Relaxed structures: CaSnO3/PbTiO3 on LaAl0.5Sc0.5O3(001)

Each layer is strained to the substrate's lattice, and an alloy is one ordered cell. In a superlattice, the layers' middles were held while the interfaces relaxed.

Bulk PbTiO3, strained in its (001) plane, started from a⁻a⁻c⁺ tilts (PbTiO3), relaxed in r2SCAN:
{"group": "Pnma", "cell": {"a": 5.548, "b": 7.885, "c": 5.548}, "sites": [["O", "4c", 0.0001, 0.75, 0.9801], ["O", "8d", 0.2495, 0.01, 0.7495], ["Pb", "4c", 0.0003, 0.75, 0.4998], ["Ti", "4a", 0, 0, 0]]}

Bulk PbTiO3, strained in its (001) plane, started from a⁻a⁻c⁻ tilts (PbTiO3), relaxed in r2SCAN:
{"group": "C2/c", "cell": {"a": 9.646, "b": 5.548, "c": 5.548, "beta": 125.06}, "sites": [["O", "4e", 0, 0.2579, 0.25], ["O", "8f", 0.2463, 0.0155, 0.2308], ["Pb", "4e", 0, 0.2506, 0.75], ["Ti", "4d", 0.25, 0.25, 0.5]]}

A superlattice of the two layers (11 Ca, 72 O, 13 Pb, 11 Sn and 13 Ti atoms), relaxed in r2SCAN:
120
Lattice="5.548 0 0 0 5.548 0 0 -0.0218 47.5171" pbc="T T T"
Ti 2.729 2.732 0.119
Sn 0.011 5.517 0.068
O 3.933 1.244 0.372
O 4.328 3.942 0.383
Ca 2.821 5.288 1.948
O 0.522 0.182 2.038
Ca 5.502 2.539 1.95
O 2.297 2.916 1.986
O 4.455 3.869 3.55
O 3.852 1.089 3.557
Sn 5.532 0.002 4
Sn 2.784 2.769 3.994
O 1.1 1.663 4.413
O 1.668 4.429 4.399
Ca 2.701 0.267 5.958
O 3.345 2.57 5.97
Ca 0.069 3.042 5.966
O 4.975 5.342 5.971
O 1.099 1.666 7.52
O 1.675 4.44 7.52
Sn 0 0 7.948
Sn 2.774 2.774 7.948
O 3.873 1.108 8.377
O 4.449 3.882 8.377
O 0.562 0.199 9.936
Ca 5.484 2.505 9.936
O 2.212 2.973 9.936
Ca 2.838 5.279 9.936
O 3.873 1.108 11.494
O 4.449 3.882 11.494
Sn 0 0 11.923
Sn 2.774 2.774 11.923
O 1.099 1.666 12.351
O 1.675 4.44 12.351
Ca 2.71 0.269 13.91
O 3.336 2.575 13.91
Ca 0.064 3.043 13.91
O 4.986 5.349 13.91
O 1.099 1.662 15.45
O 1.672 4.441 15.475
Sn 5.541 0.007 15.891
Sn 2.771 2.77 15.889
O 3.864 1.105 16.323
O 4.444 3.884 16.331
O 0.541 0.22 17.872
Ca 5.473 2.526 17.906
O 2.212 2.944 17.865
Ca 2.82 5.268 17.884
O 3.859 1.111 19.471
O 4.413 3.9 19.481
Sn -0.001 0.004 19.851
Sn 2.736 2.756 19.853
O 1.678 4.463 20.129
O 1.01 1.738 20.273
Pb 2.751 0.115 21.933
O 3.173 2.738 21.89
O 5.258 5.376 21.905
Ca 0.008 2.973 22.017
O 1.266 1.451 23.617
O 1.442 4.152 23.67
Ti 5.536 0.122 23.817
Ti 2.82 2.888 23.811
O 4.085 1.269 23.973
O 4.253 4.027 23.988
Pb 2.804 0.197 25.845
O 2.632 2.667 25.804
Pb 0.04 2.969 25.82
O 0.151 5.467 25.802
O 4.161 1.319 27.713
O 4.163 4.101 27.709
Ti 0.027 0.102 27.775
Ti 2.777 2.877 27.774
O 1.354 4.068 27.85
O 1.428 1.294 27.86
Pb 2.803 0.139 29.767
O 2.85 2.704 29.754
Pb 5.546 2.915 29.765
O 5.474 5.474 29.755
Ti 0 -0.008 31.727
O 1.301 1.465 31.698
Ti 2.774 2.766 31.727
O 1.473 4.239 31.698
O 4.075 1.293 31.756
O 4.247 4.067 31.756
O 0.044 -0.01 33.701
Pb 2.771 -0.01 33.701
Pb 0.003 2.764 33.701
O 2.73 2.764 33.701
O 4.247 1.461 35.645
O 4.075 4.235 35.645
Ti 0 -0.012 35.675
O 1.473 1.289 35.704
Ti 2.774 2.762 35.675
O 1.301 4.063 35.704
Pb 2.777 -0.013 37.648
O 5.504 -0.013 37.648
O 2.818 2.761 37.648
Pb 5.545 2.761 37.648
O 1.324 1.481 39.569
Ti 2.773 2.672 39.634
O 1.441 4.259 39.563
Ti 0.008 5.45 39.607
O 4.133 1.397 39.665
O 4.188 4.175 39.664
O 0.1 0.078 41.599
Pb 0.023 2.568 41.582
O 2.67 2.866 41.589
Pb 2.763 5.328 41.583
O 4.189 1.464 43.465
O 4.139 4.233 43.473
Ti 5.532 5.442 43.545
Ti 2.793 2.661 43.613
O 1.366 1.468 43.653
O 1.403 4.241 43.662
O 5.354 0.094 45.535
Pb 5.547 2.634 45.49
Pb 2.757 5.383 45.498
O 2.959 2.83 45.556
O 1.181 1.654 47.385
O 1.683 4.37 47.384
